Relaxed structures: P42/mnm MoO2(100) on P21/c Ca3WO6(10-1)

7 cells of MoO2(100) on 2 of Ca3WO6(10-1), with [013] along [111]; the film is strained by +4.0% and −4.3% in the plane and +0.0% along its normal. The learned potential PET-MAD placed the film on the substrate, for up to three pairs of terminations. DFT then relaxed up to 6 Å on each side of the interface, with the rest of the substrate held and the rest of the film rigid, and the same atoms of each slab alone.

The interface (42 Ca, 35 Mo, 154 O and 14 W atoms), relaxed in r2SCAN+rVV10:
245
Lattice="5.8114 7.9672 0 -5.8114 7.9672 0 0 0 46.08" pbc="T T F"
O -1.133 3.481 6.985
O -1.133 11.448 6.985
O 1.676 3.552 7.591
O 1.676 11.519 7.591
O 0.28 5.779 7.954
O 0.28 13.746 7.954
W 0.022 3.929 8.254
W 0.022 11.896 8.254
Ca -2.519 10.294 8.523
Ca 3.292 10.294 8.523
Ca -0.103 7.863 8.595
Ca 5.709 7.863 8.595
Ca -3.328 5.66 8.781
Ca 2.484 5.66 8.781
O -0.234 2.057 8.984
O -0.234 10.024 8.984
O -2.108 7.559 9.437
O 3.703 7.559 9.437
O -1.617 4.346 9.471
O -1.617 12.313 9.471
O 1.029 4.245 10.08
O 1.029 12.212 10.08
O -4.594 7.358 10.318
O 1.217 7.358 10.318
O -3.225 9.721 10.614
O 2.586 9.721 10.614
Ca -0.326 5.728 11.097
Ca -0.326 13.696 11.097
Ca 0.319 2.082 11.188
W -2.935 7.927 11.191
W 2.876 7.927 11.191
Ca 0.319 10.049 11.188
Ca -2.933 11.89 11.303
Ca 2.878 11.89 11.303
O -2.6 6.125 11.773
O 3.211 6.125 11.773
O -1.306 8.452 12.034
O 4.505 8.452 12.034
O -1.035 3.496 12.432
O -1.035 11.463 12.432
O -3.922 8.296 12.777
O 1.89 8.296 12.777
O 1.604 3.344 13.048
O 1.604 11.311 13.048
O 0.311 5.707 13.326
O 0.311 13.674 13.326
Ca -2.558 9.842 13.873
Ca 3.253 9.842 13.873
W 0 3.916 13.965
Ca 0 7.899 13.965
W 0 11.883 13.965
Ca 0 15.867 13.965
Ca -3.253 5.956 14.057
Ca 2.558 5.956 14.057
O -0.311 2.125 14.604
O -0.311 10.092 14.604
O -1.604 4.488 14.883
O -1.604 12.455 14.883
O -1.89 7.502 15.154
O 3.922 7.502 15.154
O 1.016 4.33 15.536
O 1.016 12.297 15.536
O -4.51 7.344 15.807
O 1.302 7.344 15.807
O -3.217 9.707 16.085
O 2.595 9.707 16.085
Ca -0.348 5.876 16.632
Ca -0.348 13.843 16.632
W -2.906 7.916 16.724
W 2.906 7.916 16.724
Ca -2.906 11.9 16.724
Ca 2.906 11.9 16.724
Ca 0.348 1.99 16.816
Ca 0.348 9.957 16.816
O -2.595 6.125 17.363
O 3.217 6.125 17.363
O -1.302 8.488 17.642
O 4.51 8.488 17.642
O -1.016 3.536 17.913
O -1.016 11.503 17.913
O -3.921 8.33 18.295
O 1.89 8.33 18.295
O 1.604 3.378 18.566
O 1.604 11.345 18.566
O 0.311 5.741 18.844
O 0.311 13.708 18.844
Ca -2.558 9.876 19.391
Ca 3.253 9.876 19.391
W 0 3.95 19.483
Ca 0 7.933 19.483
W 0 11.917 19.483
Ca 0 15.9 19.483
Ca -3.253 5.99 19.576
Ca 2.558 5.99 19.576
O -0.311 2.159 20.122
O -0.311 10.126 20.122
O -1.604 4.522 20.401
O -1.604 12.489 20.401
O -1.89 7.536 20.672
O 3.921 7.536 20.672
O 1.027 4.366 21.047
O 1.038 12.4 20.999
O -4.54 7.401 21.311
O 1.259 7.411 21.371
O -3.186 9.731 21.598
O 2.592 9.702 21.63
Ca -0.297 13.882 22.112
Ca -0.416 5.873 22.153
Ca -2.835 11.898 22.184
Ca 2.816 11.87 22.201
W -2.929 7.927 22.256
W 2.928 7.912 22.262
Ca 0.323 9.616 22.292
Ca 0.325 2.035 22.379
O -2.728 6.117 22.811
O 3.238 6.112 22.798
O 4.518 8.446 23.182
O -0.797 11.324 23.182
O -1.368 8.377 23.309
O -1.164 3.725 23.448
O -3.986 8.447 23.746
O 1.6 3.568 23.944
O 1.907 8.268 23.876
O 1.668 11.421 24.275
O 0.095 5.802 24.352
O 0.414 13.651 24.443
W -0.166 11.9 24.843
Ca 2.387 5.964 24.933
Ca -2.733 10.05 24.861
W 0.025 3.93 24.951
Ca -2.977 5.487 25.022
Ca 3.297 9.919 24.985
Ca 0.08 15.819 24.961
O -1.885 12.405 25.133
O -0.15 2.112 25.177
Ca 0.012 7.927 25.306
O -0.488 10.106 25.724
O -1.471 4.085 26.17
O 1.035 4.593 26.448
O 4.315 7.727 26.646
O 1.709 7.229 26.824
O -4.484 8.547 26.769
O 2.154 10.305 26.844
O -0.036 12.228 26.845
O -1.054 6.59 26.898
O -2.7 10.562 27.049
O -3.536 5.267 27.181
Mo 0.53 5.866 27.889
Mo -0.792 10.641 27.871
Mo 1.498 11.55 27.894
Mo -1.722 5.027 27.978
Mo -0.111 0.182 28.123
Mo 3.156 7.317 28.151
Mo -3.569 9.413 28.212
O 2.42 5.637 28.829
O -1.832 8.945 28.86
O -0.162 4.367 29.015
O 0.631 10.03 28.992
O 3.22 11.441 29.016
O 4.787 6.666 29.05
O -4.295 7.743 29.117
O -0.597 1.569 29.303
O 0.282 7.18 29.34
O -1.377 11.748 29.327
O 2.735 8.567 29.406
O 1.866 2.749 29.474
O -2.19 6.205 29.485
O 1.053 12.911 29.524
Mo 2.87 4.362 30.436
Mo -1.289 7.725 30.446
Mo 3.668 10.13 30.435
Mo 0.118 3.079 30.465
Mo -3.906 6.443 30.525
Mo 0.934 8.727 30.466
Mo -0.645 13.244 30.467
O 1.123 4.668 31.446
O 3.551 5.853 31.533
O -3.043 8.059 31.49
O -0.58 9.281 31.538
O 1.931 10.354 31.452
O 0.311 14.916 31.545
O -1.415 3.6 31.557
O 4.02 8.693 31.843
O -2.624 10.981 31.844
O 0.665 1.833 31.873
O -3.494 5.234 31.907
O -0.964 6.428 31.877
O 1.482 7.512 31.874
O -0.168 12.074 31.902
Mo -0.161 0.294 32.924
Mo -1.821 4.847 32.924
Mo 0.67 5.985 32.924
Mo 3.16 7.123 32.924
Mo -3.481 9.399 32.924
Mo -0.991 10.538 32.924
Mo 1.5 11.676 32.924
O -0.179 4.46 34.018
O 2.312 5.598 34.018
O 4.803 6.736 34.018
O -4.33 7.875 34.018
O -1.839 9.013 34.018
O 0.651 10.151 34.018
O 3.142 11.289 34.018
O -0.57 1.613 34.334
O 1.921 2.752 34.334
O -2.23 6.166 34.334
O 0.26 7.304 34.334
O 2.751 8.442 34.334
O -1.4 11.857 34.334
O 1.09 12.995 34.334
Mo 0.26 3.163 35.348
Mo 2.751 4.301 35.348
Mo -3.891 6.577 35.348
Mo -1.401 7.716 35.348
Mo 1.09 8.854 35.348
Mo 3.581 9.992 35.348
Mo -0.57 13.406 35.348
O -1.391 3.545 36.508
O 1.1 4.683 36.508
O 3.591 5.821 36.508
O -3.051 8.097 36.508
O -0.56 9.235 36.508
O 1.93 10.373 36.508
O 0.27 14.926 36.508
O 0.636 1.897 36.906
O -3.515 5.312 36.906
O -1.024 6.45 36.906
O 1.466 7.588 36.906
O 3.957 8.726 36.906
O -2.684 11.003 36.906
O -0.194 12.141 36.906
Mo -0.161 0.275 37.78
Mo -1.821 4.828 37.78
Mo 0.67 5.966 37.78
Mo 3.16 7.104 37.78
Mo -3.481 9.38 37.78
Mo -0.991 10.519 37.78
Mo 1.5 11.657 37.78
O -2.989 4.108 39.103
O -0.499 5.246 39.103
O 1.992 6.385 39.103
O 4.483 7.523 39.103
O -4.65 8.661 39.103
O -2.159 9.799 39.103
O 0.332 10.937 39.103

The strained slab of P42/mnm MoO2(100) alone (35 Mo and 70 O atoms), relaxed in r2SCAN+rVV10:
105
Lattice="5.8114 7.9672 0 -5.8114 7.9672 0 0 0 25.6" pbc="T T F"
O -3.107 4.339 6.59
O 1.844 6.621 6.616
O 4.311 7.993 6.708
O -4.881 9.081 6.712
O -2.353 10.239 6.715
O 0.041 11.393 6.745
O -0.931 6.206 7.085
Mo -1.902 4.783 7.917
Mo 0.74 6.106 7.984
Mo 3.225 7.035 7.988
Mo -3.454 9.332 7.991
Mo 1.513 11.616 7.988
Mo -0.167 0.317 8.07
Mo -1.018 10.515 8.083
O -0.075 4.371 8.666
O -4.246 7.629 8.713
O -1.725 8.749 8.716
O 2.4 5.386 8.808
O 0.747 9.954 8.753
O 3.206 11.021 8.772
O -0.866 14.515 8.769
O -2.265 5.935 9.349
O 2.774 8.259 9.298
O -3.869 10.544 9.3
O 1.099 12.825 9.303
O -0.578 1.582 9.371
O 0.307 7.252 9.408
O -1.4 11.796 9.365
Mo 0.362 3.194 10.382
Mo 2.618 4.162 10.405
Mo -3.916 6.481 10.404
Mo -1.494 7.545 10.391
Mo 1.192 8.84 10.414
Mo 3.439 9.838 10.399
Mo -0.478 13.392 10.424
O -1.397 3.508 11.33
O -0.587 9.185 11.337
O 1.051 4.731 11.426
O 3.586 5.78 11.357
O -3.086 8.093 11.395
O 1.884 10.406 11.437
O 0.246 14.95 11.431
O 0.689 1.881 11.787
O -3.484 5.254 11.825
O -1.011 6.371 11.797
O 1.521 7.555 11.819
O 3.973 8.646 11.809
O -2.659 10.934 11.809
O -0.158 12.093 11.795
Mo -0.16 0.276 12.849
Mo -1.821 4.828 12.849
Mo 0.67 5.967 12.849
Mo 3.16 7.105 12.849
Mo -3.481 9.381 12.849
Mo -0.991 10.519 12.849
Mo 1.5 11.657 12.849
O -0.179 4.442 13.943
O 2.312 5.58 13.943
O 4.803 6.718 13.943
O -4.329 7.856 13.943
O -1.839 8.994 13.943
O 0.652 10.132 13.943
O 3.142 11.271 13.943
O -0.57 1.595 14.26
O 1.921 2.733 14.26
O -2.23 6.148 14.26
O 0.26 7.286 14.26
O 2.751 8.424 14.26
O -1.4 11.839 14.26
O 1.091 12.977 14.26
Mo 0.26 3.144 15.273
Mo 2.751 4.283 15.273
Mo -3.891 6.559 15.273
Mo -1.4 7.697 15.273
Mo 1.09 8.835 15.273
Mo 3.581 9.973 15.273
Mo -0.57 13.388 15.273
O -1.39 3.526 16.433
O 1.1 4.664 16.433
O 3.591 5.802 16.433
O -3.051 8.079 16.433
O -0.56 9.217 16.433
O 1.93 10.355 16.433
O 0.27 14.908 16.433
O 0.636 1.879 16.831
O -3.514 5.293 16.831
O -1.024 6.432 16.831
O 1.467 7.57 16.831
O 3.957 8.708 16.831
O -2.684 10.984 16.831
O -0.194 12.122 16.831
Mo -0.16 0.257 17.705
Mo -1.821 4.809 17.705
Mo 0.67 5.947 17.705
Mo 3.16 7.086 17.705
Mo -3.481 9.362 17.705
Mo -0.991 10.5 17.705
Mo 1.5 11.638 17.705
O -0.498 5.228 19.029
O 1.992 6.366 19.029
O 4.483 7.504 19.029
O -4.649 8.643 19.029
O -2.159 9.781 19.029
O 0.332 10.919 19.029
O 2.822 12.057 19.029

The interface (42 Ca, 35 Mo, 154 O and 14 W atoms), relaxed in r2SCAN+rVV10:
245
Lattice="5.8114 7.9672 0 -5.8114 7.9672 0 0 0 44.8" pbc="T T F"
O -3.445 8.032 6.585
O 2.366 8.032 6.585
O 1.772 3.934 6.802
O -0.292 5.628 6.778
O 1.772 11.901 6.802
O -0.292 13.596 6.778
O -0.354 2.253 7.185
Ca -2.67 6.052 7.225
Ca 3.141 6.052 7.225
O -0.354 10.22 7.185
Ca -5.48 7.881 7.255
Ca 0.332 7.881 7.255
Ca -2.712 9.96 7.336
Ca 3.099 9.96 7.336
W 0.107 4.007 7.577
W 0.107 11.974 7.577
O -1.672 4.222 8.389
O -1.672 12.189 8.389
O -1.646 7.488 8.823
O 4.166 7.488 8.823
O 0.795 4.114 9.272
O -4.42 7.254 9.287
O 1.391 7.254 9.287
O 0.796 12.082 9.272
O -3.267 9.65 9.569
O 2.544 9.65 9.569
Ca -0.336 5.966 10.212
W -2.88 7.864 10.213
W 2.931 7.864 10.213
Ca -2.907 11.885 10.236
Ca 2.905 11.885 10.236
Ca -0.336 13.933 10.212
Ca 0.385 1.935 10.517
Ca 0.385 9.902 10.517
O -2.58 6.091 10.916
O 3.231 6.091 10.916
O -1.314 8.5 11.229
O 4.498 8.5 11.229
O -1.049 3.484 11.484
O -1.049 11.451 11.484
O -3.922 8.296 11.829
O 1.89 8.296 11.829
O 1.604 3.344 12.1
O 1.604 11.311 12.1
O 0.311 5.707 12.379
O 0.311 13.674 12.379
Ca -2.558 9.842 12.925
Ca 3.253 9.842 12.925
W 0 3.916 13.018
Ca 0 7.899 13.018
W 0 11.883 13.018
Ca 0 15.867 13.018
Ca -3.253 5.956 13.11
Ca 2.558 5.956 13.11
O -0.311 2.125 13.657
O -0.311 10.092 13.657
O -1.604 4.488 13.935
O -1.604 12.455 13.935
O -1.89 7.502 14.206
O 3.922 7.502 14.206
O 1.016 4.33 14.588
O 1.016 12.297 14.588
O -4.51 7.344 14.859
O 1.302 7.344 14.859
O -3.217 9.707 15.137
O 2.595 9.707 15.137
Ca -0.348 5.876 15.684
Ca -0.348 13.843 15.684
W -2.906 7.916 15.777
W 2.906 7.916 15.777
Ca -2.906 11.9 15.777
Ca 2.906 11.9 15.777
Ca 0.348 1.99 15.869
Ca 0.348 9.957 15.869
O -2.595 6.125 16.416
O 3.217 6.125 16.416
O -1.302 8.488 16.694
O 4.51 8.488 16.694
O -1.016 3.536 16.965
O -1.016 11.503 16.965
O -3.921 8.33 17.347
O 1.89 8.33 17.347
O 1.604 3.378 17.618
O 1.604 11.345 17.618
O 0.311 5.741 17.896
O 0.311 13.708 17.896
Ca -2.558 9.876 18.443
Ca 3.253 9.876 18.443
W 0 3.95 18.536
Ca 0 7.933 18.536
W 0 11.917 18.536
Ca 0 15.9 18.536
Ca -3.253 5.99 18.628
Ca 2.558 5.99 18.628
O -0.311 2.159 19.175
O -0.311 10.126 19.175
O -1.604 4.522 19.453
O -1.604 12.489 19.453
O -1.89 7.536 19.724
O 3.921 7.536 19.724
O 1.076 4.422 20.046
O 0.991 12.324 20.133
O 1.285 7.531 20.378
O -4.526 7.395 20.457
O -3.267 9.724 20.646
O 2.802 9.732 20.837
Ca -0.329 5.962 21.14
W 2.992 7.865 21.306
Ca 0.458 9.768 21.259
Ca -2.873 11.837 21.251
Ca 2.809 11.981 21.35
Ca 0.25 1.783 21.415
W -2.888 7.97 21.352
Ca -0.263 13.874 21.437
O 3.131 6.016 21.722
O -2.549 6.185 21.939
O -0.903 3.853 22.073
O 4.636 8.078 22.242
O -1.249 8.57 22.206
O 1.973 8.123 22.91
O -3.835 8.389 22.939
O 1.311 10.975 23.016
O 1.638 3.746 23.177
O -1.255 11.886 23.16
O 0.095 5.836 23.614
O 0.789 13.537 23.55
W -0.173 3.915 23.745
O -0.331 2.072 23.782
Ca 2.481 5.852 23.873
Ca 3.061 9.785 24.035
Ca 0.072 8.151 24.079
Ca -2.731 6.139 24.248
Ca -2.739 10.294 24.205
Ca -5.701 7.887 24.331
W 0.24 11.883 24.325
O -1.724 4.172 24.812
O -0.681 10.295 25.148
O 3.87 6.959 25.21
O 1.711 11.334 25.482
O -1.441 7.636 25.614
O 0.472 3.687 25.724
O 2.827 4.512 25.809
O -4.098 6.871 25.838
O 1.315 8.763 25.932
O -3.741 9.405 25.906
O -0.208 12.936 25.919
O 3.967 9.662 26.008
Mo 4.012 5.888 26.736
Mo -1.224 3.334 26.885
Mo -2.83 8.209 26.877
Mo -0.462 9.041 26.874
Mo 2.308 10.217 26.961
Mo 1.449 4.372 27.178
Mo 0.477 14.49 27.232
O -0.312 5.053 27.677
O 2.19 6.105 27.741
O -2.785 3.879 27.906
O 4.696 7.319 27.929
O 0.476 10.516 27.882
O -1.973 9.579 28.016
O -4.526 8.169 28.094
O -2.436 6.696 28.214
O 0.038 7.775 28.275
O -1.59 12.404 28.299
O -0.752 2.198 28.361
O 1.733 3.12 28.445
O 2.57 8.925 28.389
O 0.952 13.254 28.498
Mo -0.81 6.235 29.316
Mo 0.784 1.535 29.441
Mo -3.051 5.182 29.406
Mo 1.716 7.363 29.368
Mo 4.304 8.611 29.417
Mo -2.264 10.87 29.431
Mo -0.04 11.753 29.379
O -1.526 4.629 30.447
O 0.929 5.788 30.37
O 3.356 6.934 30.403
O -3.283 9.246 30.438
O 1.744 11.511 30.376
O 0.047 0.067 30.511
O -0.75 10.289 30.494
O 0.492 2.915 30.83
O -3.627 6.387 30.803
O -1.189 7.482 30.771
O 1.319 8.623 30.776
O 3.822 9.794 30.834
O -2.81 12.077 30.839
O -0.363 13.144 30.822
Mo -1.163 3.356 31.854
Mo 1.327 4.494 31.854
Mo 3.818 5.632 31.854
Mo -2.824 7.909 31.854
Mo -0.333 9.047 31.854
Mo 2.157 10.185 31.854
Mo 0.497 14.738 31.854
O -0.315 4.881 32.948
O 2.175 6.019 32.948
O 4.666 7.157 32.948
O -4.466 8.295 32.948
O -1.976 9.433 32.948
O 0.515 10.572 32.948
O 3.006 11.71 32.948
O -0.754 2.037 33.265
O 1.737 3.175 33.265
O -2.414 6.589 33.265
O 0.076 7.727 33.265
O 2.567 8.866 33.265
O -1.584 12.28 33.265
O 0.906 13.418 33.265
Mo 0.907 1.625 34.278
Mo -3.244 5.04 34.278
Mo -0.754 6.178 34.278
Mo 1.737 7.316 34.278
Mo 4.227 8.454 34.278
Mo -2.414 10.731 34.278
Mo 0.077 11.869 34.278
O 0.067 0.105 35.438
O -1.594 4.658 35.438
O 0.897 5.796 35.438
O 3.387 6.934 35.438
O -3.254 9.211 35.438
O -0.764 10.349 35.438
O 1.727 11.487 35.438
O 0.53 2.891 35.836
O -3.621 6.305 35.836
O -1.13 7.444 35.836
O 1.361 8.582 35.836
O 3.851 9.72 35.836
O -2.791 11.996 35.836
O -0.3 13.134 35.836
Mo -1.163 3.375 36.71
Mo 1.327 4.513 36.71
Mo 3.818 5.651 36.71
Mo -2.824 7.928 36.71
Mo -0.333 9.066 36.71
Mo 2.157 10.204 36.71
Mo 0.497 14.757 36.71
O 0.005 4.094 38.034
O 2.495 5.232 38.034
O -4.146 7.509 38.034
O -1.656 8.647 38.034
O 0.835 9.785 38.034
O 3.325 10.923 38.034
O -0.825 14.338 38.034
